Relaxed point defects in Te2Sb2O12Na2FH (Imm2)

Each is one defect in a periodic cell, named by the atoms that it adds and removes. Nearby atoms may have rearranged, and its site needn't be the most stable one. Unless it was free, the lattice is the bulk crystal's, which may come from another functional.

One interstitial O atom (F4H4Na8O49Sb8Te8, charge -2), loosely relaxed in r2SCAN:
81
Lattice="-7.1696 7.2585 0 -7.1696 -7.2585 0 -7.1696 0 10.1171" pbc="T T T"
Te -7.162 -5.447 0.001
Te -7.163 5.447 0.002
O -7.132 0 0.747
O -14.259 0.001 0.809
O -8.546 -5.063 1.25
O -12.916 -2.211 1.224
O -5.737 -2.203 1.209
O -12.915 2.214 1.221
O -5.738 2.207 1.208
O -8.543 -2.178 1.25
O -8.543 2.178 1.25
O -8.545 5.064 1.253
O -10.713 -3.617 1.7
O -10.714 3.617 1.701
H -7.092 -0.003 2.229
H -14.311 0 2.315
Sb -12.49 -3.641 2.541
Sb -12.492 3.641 2.54
Sb -8.944 -3.624 2.55
Sb -8.944 3.623 2.55
F -7.088 -0.005 3.224
O -7.133 -3.615 3.315
F -14.364 0 3.306
O -7.133 3.612 3.316
O -4.933 -2.114 3.762
O -4.933 2.111 3.76
O -9.323 -5.042 3.854
O -12.068 -2.324 3.893
O -9.299 -2.189 3.865
O -9.298 2.188 3.868
O -12.067 2.322 3.89
O -9.324 5.039 3.855
O -11.384 0 4.187
O -3.5 -0.001 4.4
Na -7.161 -1.614 4.844
Na -7.148 1.612 4.832
Na -14.211 -1.675 4.87
Na -14.21 1.674 4.87
Te -10.742 -5.441 5.062
Te -10.667 -1.649 5.09
Te -10.669 1.648 5.093
Te -10.743 5.441 5.063
O -9.378 0 5.303
O -10.813 -3.672 5.781
O -10.81 3.671 5.78
O -12.178 -5.843 6.261
O -16.519 -1.453 6.319
O -12.169 -1.448 6.301
O -12.175 1.449 6.301
O -16.518 1.453 6.319
O -12.177 5.842 6.263
O -9.517 -1.852 6.692
O -7.17 -0.001 6.746
O -9.523 1.851 6.697
O -14.346 -0.002 6.784
H -10.775 -3.666 7.27
H -10.777 3.667 7.272
Sb -9.014 -0.001 7.419
Sb -16.127 0 7.58
Sb -12.545 0.001 7.567
Sb -5.392 0 7.571
F -10.821 -3.743 8.28
F -10.824 3.745 8.28
O -17.927 0.001 8.371
O -10.765 -0.001 8.385
O -12.927 -5.847 8.905
O -15.733 -1.404 8.924
O -12.957 -1.426 8.884
O -8.523 -1.337 8.931
O -8.521 1.334 8.929
O -15.732 1.404 8.924
O -12.957 1.423 8.886
O -12.926 5.847 8.906
O -14.358 -3.637 9.419
O -14.356 3.637 9.421
Na -10.684 -2 9.762
Na -10.685 1.997 9.756
Na -17.928 -1.954 9.925
Na -17.929 1.955 9.923
Te -14.323 -1.84 10.115
Te -14.323 1.839 10.115

One interstitial O atom (F4H4Na8O49Sb8Te8, charge -1, atomic moments summing to 0.9 μB), loosely relaxed in r2SCAN:
81
Lattice="-7.1696 7.2585 0 -7.1696 -7.2585 0 -7.1696 0 10.1171" pbc="T T T"
Te -7.153 -5.447 0.01
Te -7.153 5.447 0.011
O -7.116 0 0.735
O -14.233 0 0.805
O -12.889 -2.215 1.207
O -5.726 -2.199 1.189
O -12.888 2.216 1.204
O -5.726 2.202 1.187
O -8.522 -5.089 1.277
O -8.532 -2.176 1.265
O -8.531 2.176 1.265
O -8.521 5.089 1.279
O -10.702 -3.629 1.706
O -10.702 3.628 1.706
H -7.08 0 2.248
H -14.258 0 2.324
Sb -12.488 -3.649 2.521
Sb -8.929 -3.637 2.544
Sb -12.489 3.649 2.519
Sb -8.928 3.636 2.544
F -7.071 0 3.236
O -7.12 -3.616 3.308
F -14.276 0 3.314
O -7.119 3.615 3.31
O -4.922 -2.131 3.767
O -4.922 2.128 3.766
O -9.316 -5.041 3.87
O -12.078 -2.311 3.874
O -9.29 -2.231 3.883
O -9.291 2.228 3.883
O -12.08 2.311 3.873
O -9.317 5.038 3.871
O -11.276 0.002 4.037
O -3.498 -0.001 4.397
Na -7.121 -1.637 4.828
Na -7.121 1.635 4.83
Na -14.265 -1.693 4.881
Na -14.266 1.693 4.881
Te -10.74 -5.451 5.063
Te -10.679 -1.735 5.079
O -9.542 -0.003 5.098
Te -10.681 1.732 5.079
Te -10.741 5.451 5.065
O -10.804 -3.656 5.795
O -10.802 3.655 5.794
O -12.192 -5.837 6.248
O -12.162 -1.399 6.243
O -12.166 1.401 6.244
O -12.193 5.835 6.249
O -16.532 -1.462 6.333
O -16.531 1.462 6.333
O -9.476 -1.752 6.641
O -9.479 1.749 6.641
O -7.214 -0.001 6.734
O -14.355 -0.001 6.781
H -10.768 -3.643 7.328
H -10.767 3.642 7.328
Sb -9.008 -0.001 7.543
Sb -16.139 0 7.59
Sb -12.56 0 7.573
Sb -5.412 -0.001 7.556
F -10.806 -3.689 8.322
F -10.806 3.689 8.322
O -17.949 0 8.359
O -10.79 -0.001 8.409
O -12.956 -5.84 8.874
O -15.751 -1.405 8.932
O -12.974 -1.445 8.854
O -15.751 1.403 8.932
O -12.974 1.443 8.855
O -12.956 5.839 8.875
O -8.553 -1.349 8.971
O -8.551 1.347 8.97
O -14.377 -3.641 9.431
O -14.377 3.64 9.432
Na -10.726 -1.977 9.863
Na -17.937 -1.947 9.928
Na -17.937 1.947 9.927
Na -10.725 1.976 9.862
Te -14.331 -1.837 10.109
Te -14.331 1.836 10.109

One interstitial Sb atom (F4H4Na8O48Sb9Te8, charge +4, atomic moments summing to 0.8 μB), loosely relaxed in r2SCAN:
81
Lattice="-7.1696 7.2585 0 -7.1696 -7.2585 0 -7.1696 0 10.1171" pbc="T T T"
Te -7.288 1.811 0.093
Te -7.131 -1.878 0.368
O -14.234 -0.05 0.605
O -7.389 -0.036 0.922
O -12.854 -2.27 1.115
O -8.754 -2.324 1.148
O -12.796 2.082 1.101
O -8.531 5.156 1.144
O -8.515 -5.262 1.172
O -5.791 2.063 1.204
O -8.631 2.217 1.327
O -10.743 -3.8 1.713
O -10.767 3.791 1.662
O -5.977 -2.09 1.837
H -14.292 -0.002 2.211
Sb -8.938 -3.863 2.436
Sb -5.399 3.522 2.408
Sb -8.954 3.794 2.446
H -7.365 0.056 2.469
Sb -12.517 3.427 2.455
F -14.297 0.053 3.184
O -7.163 3.723 3.204
O -7.138 -3.932 3.257
F -7.34 0.043 3.449
O -11.956 1.912 3.549
O -12.118 -2.302 3.65
O -9.114 -2.333 3.749
O -9.432 -5.106 3.846
O -5.107 2.16 3.79
O -9.289 5.232 3.771
O -9.31 2.476 3.866
O -3.716 -0.016 4.223
O -11.769 4.281 4.216
O -11.058 -0.215 4.472
Na -14.257 -1.632 4.638
Te -10.632 -2.07 4.728
Na -6.94 -1.735 4.757
Na -14.435 1.646 4.832
Na -7.21 1.762 4.869
Te -10.82 2.554 4.931
Te -10.895 -5.493 4.974
Te -10.551 5.609 5.103
O -10.924 -3.654 5.726
O -12.183 1.863 6.14
O -10.202 3.919 6.089
O -12.236 -5.864 6.238
O -16.317 -1.119 6.198
O -9.616 1.34 6.152
O -12.075 5.833 6.191
O -9.728 -1.312 6.346
O -16.732 1.628 6.308
Sb -11.211 0.178 6.376
O -12.507 -1.294 6.539
O -7.137 -0.1 6.63
O -14.472 0.464 6.79
H -10.8 -3.629 7.42
Sb -12.536 7.207 7.528
Sb -16.254 0.27 7.559
Sb -8.734 0 7.666
H -10.361 3.784 7.658
Sb -13.383 -0.474 8.065
O -10.715 0.125 8.25
F -10.788 -3.613 8.379
O -17.928 -0.15 8.389
F -10.491 3.713 8.615
O -15.105 -1.23 8.707
O -12.947 5.735 8.746
O -12.935 -5.847 8.765
O -8.51 -1.491 8.835
O -8.464 1.541 8.778
O -13.116 1.198 8.997
O -15.916 1.438 9.056
O -14.352 3.553 9.423
O -12.681 -1.509 9.52
O -14.2 -3.595 9.624
Na -10.513 -1.957 9.944
Na -10.842 1.886 9.934
Na -17.971 1.98 9.99
Te -14.259 5.369 10.042
Te -14.254 -5.475 10.058
Na -18.007 -1.913 10.095

O in place of one Na atom (F4H4Na7O49Sb8Te8, charge -1, atomic moments summing to 1.6 μB), loosely relaxed in r2SCAN:
80
Lattice="-7.1696 7.2585 0 -7.1696 -7.2585 0 -7.1696 0 10.1171" pbc="T T T"
Te -7.169 1.8 0.002
O -14.338 -0.019 0.695
O -7.17 -0.024 0.765
O -8.578 -5.096 1.208
O -12.936 -2.208 1.213
O -8.593 -2.221 1.203
O -5.747 -2.219 1.204
O -12.928 2.163 1.205
O -8.567 2.172 1.237
O -5.772 2.17 1.238
O -8.572 5.053 1.214
O -10.759 -3.646 1.696
O -10.75 3.614 1.698
H -14.335 -0.006 2.289
H -7.167 -0.061 2.367
Sb -8.97 -3.663 2.519
Sb -12.541 3.597 2.517
Sb -8.968 3.622 2.523
Sb -5.37 3.62 2.524
O -7.17 -3.564 3.235
F -14.331 0.001 3.249
F -7.168 -0.073 3.341
O -7.17 3.632 3.303
O -9.41 -5.068 3.808
O -12.143 -2.208 3.816
O -9.37 -2.246 3.838
O -4.966 -2.246 3.838
O -12.101 2.193 3.811
O -9.348 2.204 3.837
O -4.996 2.204 3.84
O -9.367 5.051 3.817
O -10.733 -0.017 4.356
O -3.606 -0.015 4.36
Na -14.333 -1.479 4.865
Na -7.173 1.637 4.874
Na -7.173 -1.915 5.022
Te -10.759 -1.815 5.045
Te -10.749 5.446 5.049
Te -10.76 -5.473 5.051
Te -10.75 1.782 5.052
O -14.358 2.925 5.474
O -10.792 -3.639 5.808
O -10.716 3.618 5.805
O -12.194 -5.846 6.262
O -9.37 -1.473 6.296
O -16.516 -1.438 6.272
O -12.165 -1.436 6.266
O -9.313 1.412 6.26
O -12.141 5.784 6.297
O -16.609 1.452 6.354
O -12.068 1.451 6.356
O -14.34 -0.056 6.818
O -7.17 -0.057 6.776
H -10.766 -3.644 7.347
H -10.743 3.615 7.346
Sb -16.121 -0.004 7.573
Sb -12.56 -0.005 7.572
Sb -8.961 -0.021 7.568
Sb -12.548 7.236 7.569
F -10.766 -3.642 8.335
F -10.744 3.617 8.334
O -17.926 -0.028 8.378
O -10.754 -0.031 8.376
O -12.951 -5.853 8.871
O -15.737 -1.428 8.9
O -12.941 -1.429 8.899
O -8.565 -1.448 8.881
O -15.739 1.398 8.915
O -12.94 1.397 8.914
O -8.56 1.405 8.872
O -12.943 5.81 8.882
O -14.339 -3.647 9.406
O -14.339 3.602 9.423
Na -17.915 -1.973 9.929
Na -10.763 -1.972 9.93
Na -17.925 1.94 9.922
Na -10.756 1.939 9.919
Te -14.339 -5.447 10.096
Te -14.339 -1.847 10.11
Te -14.339 5.408 10.096

O in place of one Te atom (F4H4Na8O49Sb8Te7, charge +5, atomic moments summing to 0.9 μB), loosely relaxed in r2SCAN:
80
Lattice="-7.1696 7.2585 0 -7.1696 -7.2585 0 -7.1696 0 10.1171" pbc="T T T"
Te -7.206 -1.706 0.047
Te -7.221 1.841 0.001
O -5.604 -4.911 0.687
O -14.32 0.058 0.743
O -1.262 0.738 0.723
O -7.244 0.04 0.822
O -8.656 -2.282 1.155
O -12.944 -2.221 1.191
O -5.817 -2.163 1.242
O -5.785 2.206 1.187
O -8.572 2.253 1.254
O -8.611 5.096 1.256
O -10.74 -3.769 1.679
O -10.759 3.704 1.729
H -14.156 -0.074 2.43
Sb -5.363 -3.598 2.5
H -7.223 0.106 2.485
Sb -5.398 3.594 2.531
Sb -9.058 -3.547 2.604
Sb -8.975 3.666 2.588
O -7.219 -3.955 3.002
O -7.174 3.675 3.336
F -14.243 -0.078 3.383
F -7.213 0.1 3.448
O -12.162 2.157 3.705
O -9.393 -5.09 3.789
O -12.055 -2.211 3.761
O -5.083 -2.207 3.816
O -9.288 -2.161 3.879
O -9.381 2.249 3.901
O -5.04 2.212 3.905
O -9.399 5.087 3.903
O -10.713 -0.005 4.388
O -3.711 -0.011 4.41
Na -7.212 -1.68 4.813
Na -14.322 1.639 4.835
Na -14.274 -1.757 4.889
Te -10.819 1.798 5.042
Na -7.266 1.844 4.974
Te -10.781 -5.467 5.063
Te -10.753 -1.801 5.056
Te -10.851 5.44 5.05
O -10.727 -3.643 5.793
O -10.896 3.631 5.79
O -12.255 1.415 6.223
O -12.414 5.735 6.187
O -12.102 -1.48 6.333
O -9.299 -1.472 6.275
O -16.559 1.424 6.312
O -12.142 -5.839 6.423
O -9.494 1.493 6.413
O -16.813 -1.448 6.473
O -14.328 -0.111 6.659
O -7.321 0.444 7.044
H -10.709 -3.518 7.387
Sb -5.57 -0.139 7.436
H -10.818 3.638 7.384
Sb -16.012 -0.007 7.53
Sb -9.122 -0.056 7.551
Sb -12.588 -0.009 7.551
F -10.718 -3.401 8.357
O -17.976 -0.155 8.373
F -10.796 3.652 8.362
O -10.821 0.063 8.457
O -18.714 0.933 8.826
O -13.074 1.39 8.848
O -15.754 -1.436 8.887
O -13.003 -1.417 8.899
O -8.6 -1.324 8.94
O -15.806 1.352 8.927
O -12.996 5.92 8.925
O -14.43 3.625 9.35
O -13.182 -4.394 9.615
O -14.391 -3.766 9.652
O -8.704 1.299 9.695
Na -11.062 2.025 9.868
Na -17.95 -2.035 10.031
Na -17.541 2.427 9.992
Na -10.81 -1.767 10.078
Te -14.393 5.358 10.116

O in place of one Sb atom (F4H4Na8O49Sb7Te8, charge +4, atomic moments summing to 0.9 μB), loosely relaxed in r2SCAN:
80
Lattice="-7.1696 7.2585 0 -7.1696 -7.2585 0 -7.1696 0 10.1171" pbc="T T T"
Te -7.258 -1.78 0.141
Te -7.28 1.826 0.064
O -14.381 0.025 0.71
O -7.568 0.035 0.846
O -8.8 2.276 1.026
O -8.594 -4.998 1.156
O -8.763 -2.202 1.153
O -5.823 2.115 1.227
O -8.634 5.078 1.151
O -13.012 -2.188 1.267
O -12.966 2.177 1.311
O -5.855 -2.069 1.359
O -10.818 -3.646 1.733
O -10.854 3.704 1.718
H -14.383 0.015 2.235
Sb -9.045 3.649 2.447
Sb -9.028 -3.622 2.517
H -7.401 0.005 2.457
Sb -5.422 3.602 2.524
Sb -12.584 3.629 2.599
F -14.399 -0.004 3.22
O -7.246 3.529 3.225
O -7.232 -3.593 3.306
F -7.276 -0.032 3.419
O -9.491 2.082 3.564
O -9.394 -5.04 3.813
O -9.384 -2.147 3.844
O -9.389 5.005 3.811
O -12.198 -2.227 3.863
O -4.999 2.211 3.865
O -12.18 5.01 3.941
O -12.221 2.255 4.09
O -3.603 -0.025 4.362
Na -14.453 -1.759 4.608
O -11.139 -0.006 4.635
Na -14.453 1.665 4.697
Na -7.108 -1.744 4.91
Na -7.023 1.679 4.854
Te -10.749 -5.491 5.042
Te -10.776 -1.857 5.047
Te -10.613 1.83 5.014
Te -10.727 5.446 5.066
O -10.762 -3.631 5.839
O -10.586 3.586 5.848
O -9.031 1.348 5.958
O -16.424 -1.455 6.245
O -16.423 1.399 6.213
O -12.639 -1.748 6.326
O -14.199 -0.158 6.333
O -12.06 -5.823 6.358
O -11.997 5.75 6.423
O -9.62 -1.418 6.478
O -7.014 -0.113 6.7
O -13.028 -0.58 6.882
O -11.524 1.417 7.007
H -10.735 -3.632 7.478
Sb -16.11 -0.02 7.53
Sb -8.757 0.086 7.453
H -10.611 3.721 7.514
Sb -19.619 -0.018 7.628
O -10.786 0.762 7.863
F -10.762 -3.622 8.452
O -17.811 0.011 8.468
F -10.663 3.73 8.485
O -15.301 1.433 8.564
O -15.348 -1.43 8.658
O -8.507 1.511 8.793
O -12.915 -5.837 8.91
O -8.612 -1.311 8.856
O -12.927 5.84 8.925
O -12.685 -0.638 9.368
O -12.723 0.665 9.358
O -14.255 3.593 9.403
O -14.154 -3.527 9.475
Na -10.66 -1.995 10.028
Na -18.078 1.968 10.036
Na -10.623 2.058 10.048
Te -14.312 -5.393 10.11
Na -18.062 -1.897 10.101
Te -14.36 5.45 10.089

Te in place of one O atom (F4H4Na8O47Sb8Te9, charge +3, atomic moments summing to 0.7 μB), loosely relaxed in r2SCAN:
80
Lattice="-7.1696 7.2585 0 -7.1696 -7.2585 0 -7.1696 0 10.1171" pbc="T T T"
O -7.169 -0.049 0.702
O -5.778 2.23 1.138
O -8.555 5.086 1.148
O -8.687 -5.089 1.204
O -8.559 -2.181 1.176
O -13.019 -2.082 1.215
O -5.721 -2.112 1.158
O -8.571 2.199 1.159
O -12.809 1.996 1.442
O -10.795 -3.54 1.651
O -10.745 3.639 1.669
H -7.159 -0.046 2.262
Sb -8.985 -3.631 2.44
Sb -5.369 -3.51 2.427
Sb -8.951 3.629 2.459
Sb -5.384 3.63 2.456
Te -12.177 0.428 2.613
O -7.143 -3.64 3.22
F -7.15 -0.018 3.244
O -7.165 3.622 3.272
O -12.129 -2.108 3.708
H -15.985 0.045 3.693
F -15.021 0.036 3.744
O -12.087 2.11 3.75
O -9.378 -2.193 3.77
O -4.972 -2.245 3.841
O -9.413 2.208 3.767
O -4.935 2.236 3.759
O -9.368 5.005 3.796
O -9.339 -4.957 3.866
O -3.373 0.007 4.236
O -10.86 0.05 4.263
Na -7.161 -1.638 4.834
Na -7.105 1.637 4.804
Te -10.747 -5.46 5.006
Te -10.751 -1.881 5.025
Na -14.387 -1.833 5.048
Te -10.727 5.491 5.009
Te -10.661 1.885 5.135
Na -14.474 1.902 5.186
O -10.814 -3.641 5.783
O -10.798 3.659 5.791
O -12.185 -5.874 6.138
O -16.486 -1.478 6.23
O -12.179 -1.424 6.17
O -9.357 -1.392 6.182
O -9.227 1.419 6.181
O -12.128 5.86 6.216
O -16.566 1.441 6.294
O -12.108 1.442 6.252
O -7.161 -0.069 6.748
O -14.33 0.019 6.731
H -10.745 -3.576 7.364
H -10.887 3.662 7.421
Sb -12.535 -7.224 7.534
Sb -16.12 -0.045 7.538
Sb -12.552 -0.044 7.538
Sb -8.949 0.001 7.525
F -10.668 -3.519 8.333
O -17.908 -0.064 8.32
O -10.752 -0.047 8.277
F -10.894 3.63 8.388
O -8.665 1.517 8.714
O -12.892 -5.807 8.792
O -15.703 -1.525 8.796
O -12.956 -1.502 8.806
O -8.575 -1.376 8.895
O -15.735 1.35 8.866
O -12.935 1.349 8.866
O -12.95 5.863 8.884
O -14.334 3.518 9.259
O -14.171 -3.759 9.593
Na -17.873 2.016 9.726
Na -17.844 -1.96 9.859
Na -10.785 -1.887 9.911
Na -10.791 1.944 9.925
Te -14.456 -5.614 10.027
Te -14.338 -1.892 10.041
Te -14.344 5.23 9.961
Te -14.34 1.729 10.072

Te in place of one O atom (F4H4Na8O47Sb8Te9, charge +1, atomic moments summing to 0.9 μB), loosely relaxed in r2SCAN:
80
Lattice="-7.1696 7.2585 0 -7.1696 -7.2585 0 -7.1696 0 10.1171" pbc="T T T"
O -7.132 -0.006 0.675
O -8.657 -5.072 1.215
O -8.536 -2.153 1.204
O -5.715 -2.15 1.16
O -8.547 2.155 1.197
O -5.732 2.189 1.158
O -8.62 5.074 1.212
O -12.898 -2.074 1.276
O -12.871 2.049 1.354
O -10.75 -3.578 1.658
O -10.745 3.603 1.663
H -7.137 -0.008 2.22
Sb -5.358 -3.565 2.435
Sb -5.359 3.625 2.443
Sb -8.96 -3.616 2.458
Te -12.188 0.247 2.527
Sb -8.947 3.615 2.458
O -7.135 -3.637 3.247
F -7.125 -0.01 3.208
O -7.143 3.624 3.259
O -12.091 -2.139 3.726
O -12.04 2.114 3.688
O -9.356 -2.198 3.792
O -4.955 -2.241 3.809
H -16.168 -0.001 3.769
F -15.192 0.001 3.751
O -9.35 2.2 3.799
O -4.938 2.232 3.774
O -9.369 4.958 3.844
O -9.353 -4.951 3.863
O -10.831 0.013 4.279
O -3.382 -0.002 4.251
Na -7.154 -1.638 4.831
Na -7.121 1.641 4.805
Te -10.747 -5.447 5.019
Te -10.739 -1.858 5.033
Na -14.369 -1.771 4.964
Na -14.419 1.778 5.012
Te -10.736 5.456 5.025
Te -10.692 1.848 5.073
O -10.811 -3.632 5.799
O -10.815 3.628 5.789
O -12.172 -5.878 6.159
O -12.169 -1.428 6.2
O -9.345 -1.396 6.183
O -12.157 1.434 6.199
O -9.302 1.409 6.209
O -12.154 5.872 6.174
O -16.517 -1.467 6.266
O -16.539 1.452 6.273
O -14.343 0.007 6.717
O -7.169 -0.02 6.739
H -10.797 -3.638 7.387
H -10.818 3.643 7.403
Sb -16.119 -0.009 7.549
Sb -12.568 -0.006 7.53
Sb -8.954 -0.013 7.545
Sb -5.375 0.002 7.545
O -17.901 -0.009 8.317
O -10.78 -0.004 8.277
F -10.765 -3.63 8.36
F -10.79 3.638 8.373
O -8.658 1.489 8.749
O -12.893 -5.803 8.787
O -15.713 -1.464 8.831
O -12.958 -1.459 8.808
O -8.65 -1.491 8.772
O -15.716 1.424 8.845
O -12.95 1.435 8.817
O -12.888 5.781 8.776
O -14.304 3.656 9.442
O -14.248 -3.704 9.519
Na -17.892 -1.922 9.894
Na -10.761 -1.948 9.893
Na -17.886 1.933 9.863
Na -10.771 1.951 9.909
Te -14.411 -5.559 10.046
Te -14.364 5.479 10.043
Te -14.326 -1.85 10.057
Te -14.324 1.83 10.062

One Na vacancy (F8H8Na15O96Sb16Te16, charge -1), loosely relaxed in r2SCAN:
159
Lattice="-14.3393 0 0 -7.1696 -7.2585 10.1171 -7.1696 7.2585 10.1171" pbc="T T T"
O -14.335 -0.002 0.702
O -7.168 0.002 0.764
H -14.339 0.009 2.274
H -7.166 0.002 2.32
F -14.34 0.006 3.24
F -7.164 -0.003 3.305
O -16.545 -2.197 3.842
O -12.132 -2.197 3.837
O -16.596 2.198 3.819
O -12.074 2.193 3.802
O -9.356 -2.219 3.858
O -4.982 -2.219 3.858
O -9.33 2.22 3.863
O -5.006 2.223 3.868
O -10.714 -0.003 4.372
O -3.625 -0.001 4.382
Na -7.169 -1.67 4.899
Na -14.339 -1.457 4.853
Na -7.169 1.678 4.898
Te -17.928 -1.792 5.071
Te -10.751 -1.792 5.068
Te -17.932 1.803 5.072
Te -10.747 1.799 5.064
O -17.918 -3.629 5.821
O -10.762 -3.628 5.819
O -17.954 3.64 5.829
O -10.726 3.637 5.822
O -9.348 -1.456 6.308
O -4.994 -1.456 6.308
O -16.53 -1.436 6.302
O -12.151 -1.431 6.295
O -9.317 1.437 6.284
O -5.024 1.442 6.291
O -16.609 1.467 6.37
O -12.079 1.464 6.354
O -14.342 -0.043 6.83
O -7.17 -0.014 6.791
H -17.92 -3.628 7.374
H -10.759 -3.626 7.372
H -17.939 3.632 7.377
H -10.738 3.629 7.372
Sb -16.125 0.013 7.588
Sb -12.556 0.016 7.583
Sb -8.959 0 7.591
Sb -5.381 0.001 7.592
F -17.92 -3.631 8.359
F -10.757 -3.629 8.358
O -17.927 -0.014 8.395
O -10.754 -0.01 8.392
F -17.946 3.638 8.364
F -10.73 3.635 8.359
O -20.117 -5.831 8.884
O -15.726 -5.845 8.904
O -12.949 -5.847 8.905
O -8.558 -5.832 8.884
O -20.124 -1.411 8.911
O -15.74 -1.408 8.92
O -12.938 -1.406 8.917
O -8.557 -1.411 8.912
O -20.117 1.412 8.918
O -15.738 1.418 8.925
O -12.942 1.421 8.923
O -8.562 1.413 8.917
O -20.116 5.83 8.88
O -15.733 5.846 8.915
O -12.949 5.841 8.909
O -8.556 5.828 8.879
O -14.336 -3.63 9.424
O -7.168 -3.627 9.414
O -14.342 3.632 9.443
O -7.166 3.621 9.427
Na -10.748 -5.297 9.95
Na -17.925 1.953 9.944
Na -10.753 1.954 9.943
Na -17.926 5.307 9.947
Na -10.75 5.304 9.944
Na -17.927 -5.298 9.95
Na -17.927 -1.953 9.952
Na -10.75 -1.953 9.952
Te -14.337 -5.424 10.123
Te -7.167 -5.422 10.108
Te -21.509 -1.834 10.133
Te -14.337 -1.827 10.119
Te -21.509 1.822 10.132
Te -14.339 1.828 10.127
Te -14.34 5.43 10.128
Te -7.167 5.426 10.103
O -21.51 -0.001 10.901
O -14.338 0.003 10.892
O -20.096 -5.077 11.332
O -8.576 -5.077 11.335
O -20.09 -2.203 11.341
O -8.585 -2.204 11.345
O -20.099 5.072 11.335
O -8.572 5.075 11.339
O -15.743 -5.073 11.352
O -12.932 -5.074 11.354
O -15.737 -2.191 11.354
O -12.935 -2.192 11.352
O -20.107 2.194 11.364
O -15.74 2.191 11.364
O -12.938 2.19 11.365
O -8.571 2.197 11.362
O -15.743 5.079 11.364
O -12.935 5.078 11.362
O -17.922 -3.625 11.831
O -10.75 -3.629 11.835
O -17.924 3.633 11.839
O -10.753 3.636 11.838
H -14.339 0.002 12.435
H -21.509 -0.023 12.469
Sb -16.141 -3.63 12.648
Sb -12.534 -3.63 12.649
Sb -19.712 3.645 12.649
Sb -8.965 3.647 12.649
Sb -23.298 -3.654 12.659
Sb -19.714 -3.652 12.655
Sb -16.138 3.632 12.651
Sb -12.539 3.632 12.651
O -21.505 -3.565 13.397
O -14.337 -3.617 13.428
F -14.338 0.007 13.422
O -14.338 3.629 13.442
O -21.508 3.652 13.438
F -21.508 -0.034 13.453
O -23.707 -2.22 13.963
O -19.304 -2.218 13.958
O -16.527 -2.199 13.955
O -12.145 -2.197 13.954
O -23.697 2.222 13.962
O -19.318 2.22 13.962
O -16.538 2.212 13.962
O -12.138 2.211 13.961
O -17.934 0.003 14.489
O -10.739 0.003 14.489
Na -21.502 -1.793 15.041
Na -14.337 -1.675 14.999
Na -21.508 1.673 15.007
Na -14.338 1.678 15.006
Te -25.092 -1.803 15.175
Te -17.922 -1.804 15.174
Te -25.085 1.802 15.179
Te -17.93 1.802 15.18
O -23.697 -1.446 16.421
O -19.319 -1.443 16.415
O -16.515 -1.43 16.4
O -12.161 -1.426 16.398
O -23.684 1.445 16.415
O -19.332 1.445 16.416
O -16.524 1.446 16.41
O -12.152 1.448 16.409
O -21.508 -0.011 16.899
O -14.338 0.008 16.887
Sb -23.295 -0.002 17.704
Sb -19.72 -0.004 17.703
Sb -16.124 0.002 17.698
Sb -12.551 0.004 17.697
O -25.093 0.004 18.495
O -17.922 0.001 18.496
